Relaxed structures from a DFT study of interstitial H in Ge (Fd-3m); at the measured lattice

They can include metastable forms, forms that only their symmetry keeps from distorting, and reference structures, such as a clean host or a free molecule. Many lattices were held, and may come from another functional. Learned potentials proposed many of the starting structures, and made any amorphous part.

A supercell with the defect (64 Ge and 1 H atoms, charge -1), relaxed in r2SCAN:
65
Lattice="-11.3141 0.0001 0 -0.0001 11.3155 0 0 0 -11.3156" pbc="T T T"
Ge -10.574 0.692 -10.594
Ge -4.933 0.724 -10.624
Ge -7.738 3.543 -10.599
Ge -2.137 3.569 -10.594
Ge -10.6 6.405 -10.599
Ge -4.947 6.372 -10.601
Ge -7.771 9.197 -10.601
Ge -2.105 9.211 -10.625
Ge -6.347 2.121 -9.189
Ge -0.69 2.139 -9.214
Ge -3.56 4.95 -9.17
Ge -9.186 4.957 -9.205
Ge -6.365 7.779 -9.187
Ge -0.708 7.797 -9.189
Ge -9.193 10.585 -9.17
Ge -3.523 10.621 -9.207
Ge -7.772 0.699 -7.782
Ge -2.106 0.723 -7.798
Ge -10.6 3.543 -7.78
Ge -4.976 3.534 -7.753
Ge -7.783 6.36 -7.765
Ge -2.129 6.371 -7.782
Ge -10.61 9.168 -7.753
Ge -4.942 9.202 -7.787
Ge -9.169 2.135 -6.371
Ge -3.54 2.12 -6.383
Ge -0.694 4.975 -6.371
Ge -3.543 7.779 -6.364
Ge -6.365 10.601 -6.364
Ge -0.709 10.604 -6.383
Ge -6.396 4.933 -6.333
Ge -9.211 7.748 -6.334
Ge -10.6 0.698 -4.99
Ge -4.947 0.7 -4.958
Ge -2.131 3.543 -4.99
Ge -2.129 9.197 -4.958
Ge -7.835 3.562 -4.895
Ge -10.581 6.309 -4.895
Ge -4.966 6.361 -4.946
Ge -7.783 9.178 -4.946
Ge -6.358 2.135 -3.561
Ge -0.749 2.079 -3.624
Ge -0.694 7.786 -3.561
Ge -3.526 4.957 -3.543
Ge -6.395 7.748 -3.518
Ge -9.187 10.618 -3.543
Ge -3.56 10.584 -3.535
Ge -9.358 4.786 -3.37
Ge -2.137 0.692 -2.154
Ge -7.739 0.697 -2.13
Ge -4.951 3.543 -2.129
Ge -7.834 6.309 -2.147
Ge -2.131 6.405 -2.13
Ge -10.6 9.193 -2.129
Ge -4.977 9.167 -2.119
Ge -10.911 3.232 -1.818
H -0.544 2.285 -0.87
Ge -9.103 2.08 -0.665
Ge -3.516 2.14 -0.725
Ge -6.357 4.975 -0.719
Ge -0.749 5.04 -0.665
Ge -9.168 7.786 -0.719
Ge -3.54 7.798 -0.706
Ge -6.346 10.604 -0.706
Ge -0.689 10.628 -0.725

A supercell with the defect (64 Ge and 1 H atoms, charge -1), relaxed in HSE06:
65
Lattice="-11.3141 0.0001 0 -0.0001 11.3155 0 0 0 -11.3156" pbc="T T T"
Ge -10.58 0.697 -10.599
Ge -4.937 0.719 -10.62
Ge -7.74 3.545 -10.6
Ge -2.132 3.563 -10.599
Ge -10.598 6.403 -10.599
Ge -4.946 6.371 -10.604
Ge -7.773 9.197 -10.604
Ge -2.11 9.207 -10.62
Ge -6.347 2.123 -9.189
Ge -0.693 2.135 -9.212
Ge -9.189 4.955 -9.202
Ge -3.552 4.951 -9.178
Ge -6.364 7.779 -9.192
Ge -0.706 7.797 -9.189
Ge -9.192 10.592 -9.178
Ge -3.527 10.617 -9.203
Ge -7.773 0.703 -7.783
Ge -2.11 0.719 -7.794
Ge -10.604 3.539 -7.777
Ge -4.971 3.538 -7.759
Ge -7.782 6.361 -7.768
Ge -2.126 6.37 -7.783
Ge -10.605 9.173 -7.759
Ge -4.946 9.197 -7.783
Ge -9.168 2.136 -6.369
Ge -3.54 2.123 -6.383
Ge -0.693 4.975 -6.37
Ge -3.538 7.779 -6.365
Ge -6.364 10.606 -6.365
Ge -0.706 10.604 -6.383
Ge -6.393 4.935 -6.337
Ge -9.208 7.751 -6.337
Ge -10.599 0.698 -4.989
Ge -4.947 0.703 -4.956
Ge -2.13 3.545 -4.989
Ge -2.126 9.197 -4.956
Ge -7.834 3.566 -4.895
Ge -10.577 6.31 -4.896
Ge -4.962 6.362 -4.947
Ge -7.782 9.182 -4.947
Ge -6.36 2.136 -3.561
Ge -0.748 2.081 -3.624
Ge -0.693 7.784 -3.561
Ge -3.528 4.954 -3.54
Ge -6.392 7.752 -3.521
Ge -9.189 10.616 -3.54
Ge -3.552 10.592 -3.537
Ge -9.36 4.784 -3.368
Ge -7.833 6.31 -2.151
Ge -7.741 0.698 -2.131
Ge -2.131 0.697 -2.149
Ge -4.953 3.539 -2.125
Ge -2.131 6.403 -2.131
Ge -10.604 9.191 -2.125
Ge -4.971 9.173 -2.124
Ge -10.918 3.226 -1.811
H -0.561 2.269 -0.852
Ge -9.104 2.081 -0.666
Ge -3.518 2.136 -0.721
Ge -6.359 4.976 -0.721
Ge -0.748 5.039 -0.666
Ge -9.168 7.784 -0.721
Ge -3.54 7.797 -0.709
Ge -6.347 10.604 -0.709
Ge -0.693 10.626 -0.721

A supercell with the defect (64 Ge and 1 H atoms, charge -1), relaxed in PBEsol:
65
Lattice="-11.3141 0.0001 0 -0.0001 11.3155 0 0 0 -11.3156" pbc="T T T"
Ge -10.582 0.7 -10.602
Ge -4.937 0.719 -10.62
Ge -7.738 3.544 -10.598
Ge -2.129 3.561 -10.602
Ge -10.6 6.406 -10.598
Ge -4.945 6.372 -10.603
Ge -7.772 9.199 -10.603
Ge -2.11 9.207 -10.62
Ge -6.346 2.124 -9.189
Ge -0.693 2.135 -9.212
Ge -9.188 4.955 -9.203
Ge -3.55 4.951 -9.179
Ge -6.365 7.779 -9.191
Ge -0.705 7.798 -9.189
Ge -9.192 10.594 -9.179
Ge -3.528 10.616 -9.202
Ge -7.773 0.701 -7.784
Ge -2.11 0.718 -7.794
Ge -10.603 3.54 -7.778
Ge -4.973 3.537 -7.757
Ge -7.783 6.361 -7.766
Ge -2.127 6.371 -7.784
Ge -10.606 9.171 -7.757
Ge -4.947 9.197 -7.783
Ge -9.168 2.135 -6.371
Ge -3.54 2.123 -6.384
Ge -0.694 4.975 -6.371
Ge -3.539 7.779 -6.364
Ge -6.365 10.605 -6.364
Ge -0.706 10.604 -6.384
Ge -6.396 4.934 -6.334
Ge -9.21 7.748 -6.334
Ge -10.6 0.696 -4.991
Ge -4.945 0.702 -4.957
Ge -2.132 3.543 -4.991
Ge -2.127 9.198 -4.957
Ge -7.839 3.561 -4.891
Ge -10.582 6.305 -4.891
Ge -4.964 6.361 -4.947
Ge -7.783 9.18 -4.947
Ge -6.358 2.135 -3.562
Ge -0.747 2.082 -3.626
Ge -0.694 7.786 -3.562
Ge -3.527 4.955 -3.541
Ge -6.395 7.749 -3.519
Ge -9.188 10.617 -3.541
Ge -3.551 10.593 -3.536
Ge -9.367 4.777 -3.361
Ge -7.738 0.696 -2.13
Ge -2.129 0.699 -2.145
Ge -4.953 3.54 -2.126
Ge -7.838 6.306 -2.145
Ge -2.133 6.405 -2.13
Ge -10.603 9.191 -2.126
Ge -4.973 9.17 -2.123
Ge -10.901 3.242 -1.828
H -0.557 2.273 -0.858
Ge -9.101 2.082 -0.668
Ge -3.519 2.136 -0.721
Ge -6.357 4.976 -0.719
Ge -0.747 5.042 -0.668
Ge -9.167 7.786 -0.719
Ge -3.54 7.799 -0.709
Ge -6.345 10.604 -0.709
Ge -0.693 10.626 -0.72

A supercell with the defect (64 Ge and 1 H atoms, charge -1), relaxed in RPBE:
65
Lattice="-11.3141 0.0001 0 -0.0001 11.3155 0 0 0 -11.3156" pbc="T T T"
Ge -10.576 0.697 -10.598
Ge -4.934 0.721 -10.622
Ge -7.734 3.55 -10.601
Ge -2.132 3.567 -10.598
Ge -10.593 6.409 -10.601
Ge -4.944 6.373 -10.604
Ge -7.771 9.2 -10.604
Ge -2.108 9.21 -10.622
Ge -6.346 2.123 -9.191
Ge -0.692 2.137 -9.214
Ge -3.556 4.95 -9.173
Ge -9.188 4.956 -9.204
Ge -6.364 7.78 -9.191
Ge -0.706 7.798 -9.191
Ge -9.194 10.588 -9.173
Ge -3.527 10.617 -9.203
Ge -7.772 0.702 -7.785
Ge -2.108 0.721 -7.797
Ge -10.603 3.54 -7.779
Ge -4.977 3.537 -7.753
Ge -7.782 6.362 -7.768
Ge -2.127 6.372 -7.785
Ge -10.607 9.167 -7.753
Ge -4.945 9.199 -7.784
Ge -9.163 2.14 -6.371
Ge -3.538 2.123 -6.384
Ge -0.689 4.981 -6.372
Ge -3.538 7.78 -6.365
Ge -6.364 10.606 -6.365
Ge -0.706 10.606 -6.384
Ge -6.399 4.935 -6.331
Ge -9.208 7.745 -6.331
Ge -10.594 0.699 -4.994
Ge -4.944 0.703 -4.958
Ge -2.13 3.549 -4.994
Ge -2.126 9.2 -4.958
Ge -7.845 3.572 -4.885
Ge -10.571 6.299 -4.885
Ge -4.962 6.362 -4.948
Ge -7.781 9.182 -4.948
Ge -6.358 2.14 -3.567
Ge -0.748 2.081 -3.632
Ge -0.689 7.786 -3.567
Ge -3.526 4.955 -3.541
Ge -6.398 7.746 -3.52
Ge -9.188 10.618 -3.541
Ge -3.557 10.587 -3.535
Ge -9.384 4.759 -3.343
Ge -2.133 0.696 -2.151
Ge -7.844 6.299 -2.157
Ge -7.735 0.699 -2.136
Ge -4.952 3.541 -2.127
Ge -2.13 6.409 -2.136
Ge -10.603 9.192 -2.127
Ge -4.977 9.167 -2.122
Ge -10.923 3.22 -1.806
H -0.571 2.258 -0.842
Ge -9.096 2.081 -0.667
Ge -3.517 2.137 -0.722
Ge -6.357 4.982 -0.724
Ge -0.748 5.048 -0.667
Ge -9.162 7.787 -0.724
Ge -3.538 7.798 -0.709
Ge -6.346 10.606 -0.709
Ge -0.691 10.627 -0.722
